Relaxed surfaces of SrPd (Cmcm)

Miller indices refer to the conventional cell with roughly a = 4.2 Å, b = 11.2 Å, c = 4.5 Å. A slab's termination, or an adsorbate's site, needn't be the most stable one. Unless it was free, the lattice is the bulk crystal's, which may come from another functional.

A (111) slab (10 Pd and 10 Sr atoms), relaxed in PBEsol:
20
Lattice="5.9647 0 0 -1.4824 5.9416 0 0 0 28.251" pbc="T T F"
Sr 1.421 2.94 7.87
Pd 0 5.768 7.977
Sr 4.471 0.488 8.565
Pd 4.437 3.657 8.762
Pd 0.013 2.32 10.588
Sr -0.026 5.471 10.899
Sr 3.032 3.077 11.472
Pd 4.489 0.293 11.71
Pd 4.472 4.94 13.621
Sr -0.026 2.145 13.777
Sr 1.543 5.674 14.474
Pd 3.01 2.88 14.63
Pd 4.476 1.585 16.541
Sr 4.45 4.742 16.779
Sr 1.543 2.349 17.352
Pd 1.505 5.499 17.663
Pd 3.045 4.163 19.489
Sr 4.494 1.39 19.686
Pd 1.517 2.052 20.274
Sr 0.096 4.879 20.381

A (010) slab (6 Pd and 6 Sr atoms), relaxed in PBEsol:
12
Lattice="4.2053 0 0 0 4.4515 0 0 0 29.6838" pbc="T T F"
Sr 0 1.113 7.68
Pd 2.103 3.339 8.516
Pd 2.103 1.113 10.034
Sr 0 3.339 10.819
Sr 2.103 1.113 13.281
Pd 0 3.339 14.054
Pd 0 1.113 15.63
Sr 2.103 3.339 16.403
Sr 0 1.113 18.865
Pd 2.103 3.339 19.65
Pd 2.103 1.113 21.168
Sr 0 3.339 22.004

A (112) slab (14 Pd and 14 Sr atoms), relaxed in PBEsol:
28
Lattice="5.9647 0 0 -2.9648 9.0423 0 0 0 28.6876" pbc="T T F"
Pd -1.257 8.19 8.082
Sr 4.696 0.119 8.275
Sr -0.014 5.588 8.729
Pd 2.983 6.553 9.363
Pd -0.024 2.612 9.74
Sr 2.99 3.491 10.174
Sr -1.455 8.984 10.84
Pd 4.491 0.949 11.302
Pd -1.45 5.899 11.515
Sr 1.567 6.911 12.086
Sr -0.035 3.382 12.689
Pd 3.001 4.326 13.21
Pd -0.018 0.329 13.531
Sr 3.024 1.324 14.119
Sr -1.507 6.761 14.569
Pd 1.536 7.756 15.157
Pd 4.481 3.759 15.477
Sr 1.553 4.703 15.998
Sr -0.05 1.174 16.602
Pd 2.968 2.186 17.173
Pd 2.992 7.135 17.386
Sr 0.007 8.143 17.847
Sr -1.472 4.593 18.513
Pd 1.541 5.473 18.947
Pd 4.499 1.531 19.324
Sr 1.532 2.497 19.959
Sr 2.786 7.966 20.412
Pd -0.191 8.937 20.606

A (001) slab (8 Pd and 8 Sr atoms), relaxed in PBEsol:
16
Lattice="4.2053 0 0 -2.1026 5.5818 0 0 0 30.9802" pbc="T T F"
Sr 2.103 4.184 7.653
Pd 2.103 0.911 7.849
Sr 0 1.6 9.936
Pd 0 4.769 9.899
Pd 2.103 0.769 12.141
Sr 2.103 4.024 12.148
Sr 0 1.556 14.374
Pd 0 4.784 14.383
Pd 2.103 0.798 16.598
Sr 2.103 4.026 16.606
Sr 0 1.558 18.832
Pd 0 4.812 18.839
Sr 2.103 3.982 21.044
Pd 2.103 0.812 21.081
Pd 0 4.67 23.131
Sr 0 1.397 23.327

A (221) slab (14 Pd and 14 Sr atoms), relaxed in PBEsol:
28
Lattice="5.9647 0 0 -1.4824 9.7339 0 0 0 27.8917" pbc="T T F"
Sr 2.756 1.837 7.85
Pd 1.49 4.414 8.663
Pd -0.142 2.214 8.86
Sr 4.488 4.887 9.426
Sr 1.487 7.402 9.489
Pd 1.456 0.323 10.061
Pd 4.494 7.816 10.529
Sr 4.496 0.799 11.192
Sr 1.453 3.243 11.367
Pd 0.027 6.008 11.905
Pd 4.493 3.739 12.363
Sr 3.04 6.444 12.977
Sr -0.021 8.938 13.054
Pd -0.009 1.927 13.783
Pd 3.008 9.398 14.109
Sr 3.021 2.387 14.837
Sr -0.04 4.881 14.915
Pd 4.472 7.586 15.528
Pd 2.973 5.317 15.986
Sr 1.547 8.082 16.525
Sr -0.014 0.792 16.7
Pd 4.471 3.509 17.363
Pd 3.026 1.268 17.83
Sr 1.513 3.923 18.403
Sr 4.477 6.438 18.466
Pd 3.142 9.111 19.031
Pd 1.51 6.911 19.229
Sr 0.244 9.488 20.041

A (120) slab (14 Pd and 14 Sr atoms), relaxed in PBEsol:
28
Lattice="4.4515 0 0 0 13.9773 0 0 0 26.9576" pbc="T T F"
Sr 1.113 6.475 7.829
Pd 1.113 3.526 8.24
Pd 3.339 4.681 8.994
Sr 3.339 1.507 9.083
Sr 1.113 11.82 9.408
Pd 1.113 8.823 9.738
Pd 3.339 10.161 10.571
Sr 3.339 7.03 10.924
Pd 1.113 0.592 11.133
Sr 1.113 3.807 11.156
Pd 3.339 1.833 12.182
Sr 3.339 12.75 12.534
Sr 1.113 9.521 12.719
Pd 1.113 6.349 13.02
Pd 3.339 7.628 13.937
Sr 3.339 4.456 14.238
Sr 1.113 1.227 14.423
Pd 1.113 12.145 14.775
Sr 3.339 10.17 15.802
Pd 3.339 13.386 15.825
Sr 1.113 6.947 16.033
Pd 1.113 3.816 16.387
Pd 3.339 5.155 17.22
Sr 3.339 2.157 17.55
Sr 1.113 12.471 17.874
Pd 1.113 9.296 17.963
Pd 3.339 10.452 18.717
Sr 3.339 7.502 19.128

A (110) slab (8 Pd and 8 Sr atoms), relaxed in PBEsol:
16
Lattice="4.4515 0 0 0 5.9647 0 0 0 30.0415" pbc="T T F"
Sr 1.113 2.902 7.825
Pd 1.113 5.955 8.907
Pd 3.339 1.504 9.312
Sr 3.339 4.54 10.544
Sr 1.113 1.478 11.603
Pd 1.113 4.503 12.781
Pd 3.339 0.009 13.33
Sr 3.339 3.024 14.466
Sr 1.113 5.941 15.576
Pd 1.113 2.991 16.712
Pd 3.339 4.462 17.26
Sr 3.339 1.521 18.438
Sr 1.113 4.425 19.497
Pd 1.113 1.496 20.729
Pd 3.339 3.009 21.134
Sr 3.339 0.098 22.216

A (113) slab (16 Pd and 16 Sr atoms), relaxed in PBEsol:
32
Lattice="5.9647 0 0 1.5175 12.6174 0 0 0 27.0053" pbc="T T F"
Pd 3.238 11.556 8.088
Sr 6.24 12.525 8.156
Sr 4.478 9.091 9.129
Pd 6.101 2.476 9.257
Sr 3.172 3.601 9.442
Pd 1.52 10.131 9.62
Pd 4.457 6.273 10.526
Sr 1.547 0.164 10.698
Sr 1.514 7.239 10.844
Pd 4.506 1.212 11.004
Pd 3.051 9.835 11.839
Sr 5.964 3.816 11.974
Pd 3.002 4.864 12.329
Sr 6.053 10.921 12.257
Pd 5.961 0.964 13.314
Sr 4.441 7.474 13.319
Sr 3.041 2.002 13.686
Pd 1.521 8.512 13.692
Pd 4.48 4.613 14.677
Sr 2.947 11.172 14.748
Sr 1.518 5.661 15.032
Pd 5.949 12.258 15.166
Pd 2.976 8.265 16.002
Sr 5.968 2.237 16.161
Sr 5.935 9.313 16.307
Pd 3.025 3.204 16.479
Pd 1.515 11.963 17.385
Sr 4.31 5.875 17.564
Pd 1.382 7 17.748
Sr 3.004 0.385 17.876
Sr 2.759 9.569 18.85
Pd 5.762 10.538 18.917

A (331) slab (18 Pd and 18 Sr atoms), relaxed in PBEsol:
36
Lattice="5.9647 0 0 -1.4824 13.9222 0 0 0 27.557" pbc="T T F"
Sr 2.786 2.346 7.882
Pd -0.128 2.612 8.923
Pd 1.51 4.807 8.994
Sr 1.371 11.975 9.072
Sr 4.503 5.19 9.826
Pd 1.441 0.575 9.885
Pd 4.415 12.237 10.112
Sr 1.503 7.658 10.222
Sr 4.498 0.922 11.074
Pd -0.004 10.231 11.109
Pd 4.514 7.955 11.301
Sr 1.462 3.324 11.542
Sr 3.027 10.55 12.298
Pd 0.027 5.992 12.443
Pd 4.498 3.692 12.596
Sr -0.033 13 12.691
Sr 3.036 6.294 13.582
Pd -0.001 1.702 13.758
Pd 3.001 13.333 13.799
Sr -0.036 8.741 13.975
Sr 3.033 2.034 14.866
Pd 4.467 11.342 14.961
Pd 2.973 9.042 15.114
Sr -0.027 4.484 15.259
Sr 1.538 11.71 16.015
Pd 4.45 7.08 16.256
Pd 3.004 4.803 16.448
Sr -0.016 0.191 16.483
Sr 1.497 7.376 17.335
Pd 4.55 2.798 17.445
Pd 3.042 0.537 17.672
Sr 4.462 9.844 17.731
Sr 1.629 3.059 18.485
Pd 1.49 10.228 18.563
Pd 3.128 12.423 18.634
Sr 0.214 12.689 19.675

A (130) slab (12 Pd and 12 Sr atoms), relaxed in PBEsol:
24
Lattice="4.4515 0 0 0 8.423 0 0 0 30.5157" pbc="T T F"
Pd 1.113 4.233 8.039
Sr 1.113 7.147 8.087
Sr 3.339 2.239 8.469
Pd 3.339 5.323 9.027
Pd 1.113 1.036 10.302
Sr 1.113 4.163 10.962
Sr 3.339 7.409 11.295
Pd 3.339 2.058 11.588
Pd 1.113 6.329 13.299
Sr 1.113 1.031 13.604
Sr 3.339 4.235 14.104
Pd 3.339 7.383 14.464
Pd 1.113 3.164 16.051
Sr 1.113 6.312 16.411
Sr 3.339 1.093 16.911
Pd 3.339 4.218 17.217
Pd 1.113 0.066 18.928
Sr 1.113 3.138 19.221
Sr 3.339 6.384 19.553
Pd 3.339 1.088 20.214
Pd 1.113 5.225 21.489
Sr 1.113 8.308 22.047
Sr 3.339 3.4 22.429
Pd 3.339 6.314 22.477
